Relaxed structures: P-3m1 SrMg2N2(10-11) on P63/mmc MoSe2(0001)

4 cells of SrMg2N2(10-11) on 11 of MoSe2(0001), with [1-10-1] along [5-4-10]; the film is strained by +4.9% and −2.2% in the plane and −0.5% along its normal. The learned potential PET-MAD placed the film on the substrate, for up to three pairs of terminations. DFT then relaxed up to 6 Å on each side of the interface, with the rest of the substrate held and the rest of the film rigid, and the same atoms of each slab alone.

The interface (56 Mg, 44 Mo, 56 N, 88 Se and 28 Sr atoms), relaxed in r2SCAN+rVV10:
272
Lattice="-1.655 8.5995 0 -11.5849 -2.8665 0 0 0 57.6" pbc="T T F"
Se -9.925 -1.911 6.927
Se -11.58 0.955 6.927
Se -8.27 0.955 6.927
Se -4.96 0.955 6.927
Se -1.65 0.955 6.927
Se -9.925 3.822 6.927
Se -6.615 3.822 6.927
Se -3.305 3.822 6.927
Se -8.27 6.688 6.927
Se -4.96 6.688 6.927
Se -1.65 6.688 6.927
Mo -11.582 -0.956 8.582
Mo -8.272 -0.956 8.582
Mo -4.962 -0.956 8.582
Mo -9.927 1.91 8.582
Mo -6.617 1.91 8.582
Mo -3.307 1.91 8.582
Mo -11.582 4.777 8.582
Mo -8.272 4.777 8.582
Mo -4.962 4.777 8.582
Mo -1.652 4.777 8.582
Mo -3.307 7.643 8.582
Se -9.928 -1.912 10.231
Se -11.582 0.954 10.231
Se -8.273 0.954 10.231
Se -4.963 0.954 10.231
Se -1.653 0.954 10.231
Se -9.928 3.821 10.231
Se -6.617 3.821 10.231
Se -3.308 3.821 10.231
Se -8.273 6.687 10.231
Se -4.963 6.687 10.231
Se -1.653 6.687 10.231
Se -11.585 -0.955 13.516
Se -8.275 -0.956 13.516
Se -4.965 -0.955 13.516
Se -9.93 1.911 13.516
Se -6.62 1.911 13.516
Se -3.31 1.911 13.516
Se -11.585 4.777 13.516
Se -8.275 4.778 13.516
Se -4.965 4.777 13.516
Se -1.655 4.777 13.516
Se -3.31 7.644 13.516
Mo -9.93 -1.911 15.175
Mo -11.585 0.956 15.175
Mo -8.275 0.956 15.175
Mo -4.965 0.956 15.175
Mo -1.655 0.956 15.175
Mo -9.93 3.822 15.175
Mo -6.62 3.822 15.175
Mo -3.31 3.822 15.175
Mo -8.275 6.689 15.175
Mo -4.965 6.689 15.175
Mo -1.655 6.689 15.175
Se -11.585 -0.955 16.834
Se -8.275 -0.956 16.834
Se -4.965 -0.955 16.834
Se -9.93 1.911 16.834
Se -6.62 1.911 16.834
Se -3.31 1.911 16.834
Se -11.585 4.777 16.834
Se -8.275 4.778 16.834
Se -4.965 4.777 16.834
Se -1.655 4.777 16.834
Se -3.31 7.644 16.834
Se -9.93 -1.911 20.079
Se -11.585 0.956 20.079
Se -8.275 0.956 20.079
Se -4.965 0.956 20.079
Se -1.655 0.956 20.079
Se -9.93 3.822 20.079
Se -6.62 3.822 20.079
Se -3.31 3.822 20.079
Se -8.275 6.689 20.079
Se -4.965 6.689 20.079
Se -1.655 6.689 20.079
Mo -11.585 -0.955 21.738
Mo -8.275 -0.956 21.738
Mo -4.965 -0.955 21.738
Mo -9.93 1.911 21.738
Mo -6.62 1.911 21.738
Mo -3.31 1.911 21.738
Mo -11.585 4.777 21.738
Mo -8.275 4.778 21.738
Mo -4.965 4.777 21.738
Mo -1.655 4.777 21.738
Mo -3.31 7.644 21.738
Se -9.93 -1.911 23.397
Se -11.585 0.956 23.397
Se -8.275 0.956 23.397
Se -4.965 0.956 23.397
Se -1.655 0.956 23.397
Se -9.93 3.822 23.397
Se -6.62 3.822 23.397
Se -3.31 3.822 23.397
Se -8.275 6.689 23.397
Se -4.965 6.689 23.397
Se -1.655 6.689 23.397
Se -11.572 -0.938 26.616
Se -8.275 -0.948 26.626
Se -4.962 -0.948 26.616
Se -9.927 1.931 26.624
Se -6.621 1.919 26.619
Se -3.302 1.923 26.603
Se -11.588 4.798 26.629
Se -8.277 4.798 26.626
Se -4.962 4.789 26.62
Se -1.658 4.795 26.611
Se -3.31 7.655 26.618
Mo -9.928 -1.893 28.291
Mo -11.594 0.978 28.269
Mo -8.276 0.957 28.278
Mo -4.952 0.963 28.262
Mo -1.647 0.973 28.262
Mo -9.936 3.844 28.283
Mo -6.617 3.833 28.273
Mo -3.304 3.826 28.27
Mo -8.271 6.711 28.284
Mo -4.965 6.702 28.278
Mo -1.662 6.699 28.275
Se -11.596 -0.92 29.936
Se -4.956 -0.932 29.948
Se -9.935 1.919 29.928
Se -6.613 1.922 29.924
Se -3.298 1.915 29.925
Se -11.593 4.786 29.949
Se -8.268 4.792 29.927
Se -4.96 4.78 29.929
Se -1.661 4.786 29.944
Se -3.311 7.667 29.94
Se -8.268 -0.938 29.961
Mg -9.81 -1.808 32.665
Mg -1.547 2.486 32.674
Mg -4.864 3.946 32.659
Mg -8.156 5.359 32.676
Sr -3.193 -0.377 33.032
Sr -1.546 6.791 32.985
Sr -6.47 1.105 33.112
Sr -9.766 2.546 33.129
N -0.258 0.946 33.199
N -3.581 2.404 33.208
N -6.878 3.825 33.231
N -10.175 5.271 33.217
N -5.681 -1.4 33.603
N -8.997 0.039 33.604
N -12.314 1.461 33.59
N -4.031 5.779 33.589
Mg -7.728 -1.554 34.263
Mg -11.042 -0.121 34.256
Mg -2.778 4.181 34.259
Mg -6.078 5.607 34.275
Mg -0.63 0.487 35.224
Mg -3.936 1.93 35.238
Mg -10.575 4.809 35.239
Mg -7.248 3.369 35.256
N -2.698 0.359 35.928
N -6.008 1.789 35.928
N -9.326 3.227 35.923
N -12.631 4.662 35.938
Sr -5.314 -0.739 36.111
Sr -8.64 0.685 36.115
Sr -11.951 2.13 36.1
Sr -3.656 6.436 36.102
N -8.044 -1.944 36.311
N -11.347 -0.51 36.305
N -3.072 3.788 36.306
N -6.387 5.217 36.316
Mg -10.106 -2.099 36.935
Mg -1.818 2.197 36.929
Mg -5.127 3.634 36.935
Mg -8.45 5.07 36.933
Mg -2.94 0.017 38.05
Mg -6.25 1.451 38.05
Mg -9.56 2.884 38.05
Mg -12.87 4.317 38.05
N -5.011 -0.148 38.729
N -8.321 1.285 38.729
N -11.631 2.718 38.729
N -3.356 7.018 38.729
Sr -7.679 -1.307 38.886
Sr -10.989 0.127 38.886
Sr -2.714 4.426 38.886
Sr -6.024 5.86 38.886
N -10.344 -2.464 39.045
N -2.069 1.836 39.045
N -5.379 3.269 39.045
N -8.689 4.702 39.045
Mg -0.83 0.236 39.724
Mg -4.14 1.67 39.724
Mg -7.45 3.103 39.724
Mg -10.76 4.536 39.724
Mg -5.242 -0.525 40.835
Mg -8.552 0.908 40.835
Mg -11.862 2.341 40.835
Mg -3.587 6.641 40.835
N -7.312 -0.691 41.515
N -10.623 0.742 41.515
N -2.348 5.042 41.515
N -5.658 6.475 41.515
Sr -9.98 -1.849 41.672
Sr -1.705 2.45 41.672
Sr -5.015 3.884 41.672
Sr -8.325 5.317 41.672
N -1.06 -0.14 41.831
N -4.37 1.293 41.831
N -7.68 2.726 41.831
N -10.99 4.159 41.831
Mg -3.131 -0.306 42.51
Mg -6.441 1.127 42.51
Mg -9.751 2.56 42.51
Mg -1.476 6.86 42.51
Mg -7.543 -1.068 43.621
Mg -10.853 0.365 43.621
Mg -2.578 4.665 43.621
Mg -5.888 6.098 43.621
N -9.614 -1.234 44.3
N -1.339 3.066 44.3
N -4.649 4.499 44.3
N -7.959 5.933 44.3
Sr -0.697 0.475 44.457
Sr -4.007 1.908 44.457
Sr -7.317 3.341 44.457
Sr -10.627 4.774 44.457
N -3.361 -0.683 44.616
N -6.671 0.75 44.616
N -9.981 2.183 44.616
N -1.706 6.483 44.616
Mg -5.433 -0.849 45.295
Mg -8.742 0.584 45.295
Mg -12.053 2.017 45.295
Mg -3.778 6.317 45.295
Mg -9.866 -1.599 46.402
Mg -1.591 2.701 46.402
Mg -4.901 4.134 46.402
Mg -8.211 5.567 46.402
N -0.337 1.115 47.033
N -3.647 2.549 47.033
N -6.957 3.982 47.033
N -10.267 5.415 47.033
Sr -3.039 -0.082 47.224
Sr -6.349 1.352 47.224
Sr -9.659 2.785 47.224
Sr -1.384 7.085 47.224
N -5.681 -1.197 47.428
N -8.991 0.236 47.428
N -12.301 1.67 47.428
N -4.026 5.969 47.428
Mg -7.755 -1.349 48.104
Mg -11.065 0.084 48.104
Mg -2.79 4.383 48.104
Mg -6.1 5.817 48.104
Mg -0.626 0.695 49.086
Mg -3.935 2.128 49.086
Mg -7.246 3.562 49.086
Mg -10.556 4.995 49.086
N -2.664 0.562 49.759
N -5.974 1.995 49.759
N -9.284 3.429 49.759
N -12.594 4.862 49.759
N -8.074 -1.784 50.167
Sr -5.288 -0.502 50.198
N -11.384 -0.35 50.167
Sr -8.598 0.931 50.198
Sr -11.908 2.364 50.198
N -3.109 3.949 50.167
N -6.419 5.383 50.167
Sr -3.633 6.664 50.198
Mg -10.114 -1.907 50.66
Mg -1.839 2.392 50.66
Mg -5.149 3.825 50.66
Mg -8.459 5.259 50.66

The strained slab of P-3m1 SrMg2N2(10-11) alone (56 Mg, 56 N and 28 Sr atoms), relaxed in r2SCAN+rVV10:
140
Lattice="-1.655 8.5995 0 -11.5849 -2.8665 0 0 0 32" pbc="T T F"
Mg -9.829 -1.784 7.028
Mg -1.553 2.517 7.028
Mg -4.863 3.95 7.028
Mg -8.175 5.382 7.028
Sr -3.104 -0.319 7.492
N -0.281 0.96 7.515
Sr -6.417 1.111 7.491
N -3.589 2.395 7.514
Sr -9.729 2.543 7.49
N -6.899 3.828 7.514
N -10.211 5.26 7.514
Sr -1.45 6.846 7.493
N -5.697 -1.387 7.923
N -9.006 0.046 7.922
N -12.314 1.48 7.923
N -4.04 5.78 7.923
Mg -7.739 -1.528 8.588
Mg -11.048 -0.096 8.589
Mg -2.772 4.205 8.588
Mg -6.083 5.639 8.587
Mg -0.616 0.522 9.574
Mg -3.926 1.956 9.573
Mg -7.236 3.389 9.572
Mg -10.545 4.822 9.573
N -2.695 0.36 10.233
N -6.006 1.793 10.233
N -9.315 3.226 10.234
N -12.625 4.66 10.233
Sr -5.324 -0.745 10.447
Sr -8.632 0.689 10.447
Sr -11.943 2.121 10.448
Sr -3.669 6.421 10.448
N -8.037 -1.947 10.633
N -11.347 -0.514 10.634
N -3.072 3.786 10.633
N -6.382 5.22 10.633
Mg -10.092 -2.093 11.268
Mg -1.818 2.207 11.268
Mg -5.128 3.64 11.267
Mg -8.438 5.073 11.267
Mg -2.934 0.02 12.377
Mg -6.244 1.453 12.377
Mg -9.554 2.887 12.377
Mg -12.864 4.32 12.377
N -5.005 -0.145 13.057
N -8.315 1.288 13.057
N -11.625 2.721 13.057
N -3.35 7.021 13.057
Sr -7.673 -1.304 13.213
Sr -10.983 0.13 13.213
Sr -2.708 4.429 13.213
Sr -6.018 5.862 13.213
N -10.338 -2.462 13.373
N -2.063 1.838 13.373
N -5.373 3.272 13.373
N -8.683 4.705 13.373
Mg -0.824 0.239 14.052
Mg -4.134 1.672 14.052
Mg -7.444 3.106 14.052
Mg -10.754 4.539 14.052
Mg -5.236 -0.523 15.163
Mg -8.546 0.911 15.163
Mg -11.856 2.344 15.163
Mg -3.581 6.644 15.163
N -7.306 -0.688 15.842
N -10.617 0.745 15.842
N -2.342 5.045 15.842
N -5.652 6.478 15.842
Sr -9.974 -1.846 15.999
Sr -1.699 2.453 15.999
Sr -5.009 3.887 15.999
Sr -8.319 5.32 15.999
N -1.054 -0.138 16.158
N -4.364 1.296 16.158
N -7.674 2.729 16.158
N -10.984 4.162 16.158
Mg -3.125 -0.303 16.837
Mg -6.435 1.13 16.837
Mg -9.745 2.563 16.837
Mg -1.47 6.863 16.837
Mg -7.537 -1.065 17.948
Mg -10.847 0.368 17.948
Mg -2.572 4.668 17.948
Mg -5.882 6.101 17.948
N -9.608 -1.231 18.627
N -1.333 3.069 18.627
N -4.643 4.502 18.627
N -7.953 5.935 18.627
Sr -0.691 0.477 18.784
Sr -4.001 1.911 18.784
Sr -7.311 3.344 18.784
Sr -10.621 4.777 18.784
N -3.355 -0.68 18.944
N -6.665 0.753 18.944
N -9.975 2.186 18.944
N -1.7 6.486 18.944
Mg -5.426 -0.846 19.622
Mg -8.736 0.587 19.622
Mg -12.046 2.02 19.622
Mg -3.772 6.32 19.622
Mg -9.86 -1.596 20.73
Mg -1.585 2.703 20.73
Mg -4.895 4.137 20.73
Mg -8.205 5.57 20.73
N -0.331 1.118 21.361
N -3.641 2.551 21.361
N -6.951 3.985 21.361
N -10.261 5.418 21.361
Sr -3.033 -0.079 21.551
Sr -6.343 1.354 21.551
Sr -9.653 2.788 21.551
Sr -1.378 7.087 21.551
N -5.675 -1.194 21.756
N -8.985 0.239 21.756
N -12.295 1.672 21.756
N -4.02 5.972 21.756
Mg -7.749 -1.347 22.431
Mg -11.059 0.087 22.431
Mg -2.784 4.386 22.431
Mg -6.094 5.82 22.431
Mg -0.62 0.698 23.413
Mg -3.929 2.131 23.413
Mg -7.239 3.564 23.413
Mg -10.55 4.998 23.413
N -2.658 0.565 24.087
N -5.968 1.998 24.087
N -9.278 3.431 24.087
N -12.588 4.865 24.087
N -8.068 -1.781 24.495
Sr -5.282 -0.499 24.525
N -11.378 -0.347 24.495
Sr -8.592 0.934 24.525
Sr -11.902 2.367 24.525
N -3.103 3.952 24.495
N -6.413 5.386 24.495
Sr -3.627 6.667 24.525
Mg -10.108 -1.905 24.988
Mg -1.833 2.395 24.988
Mg -5.143 3.828 24.988
Mg -8.453 5.262 24.988
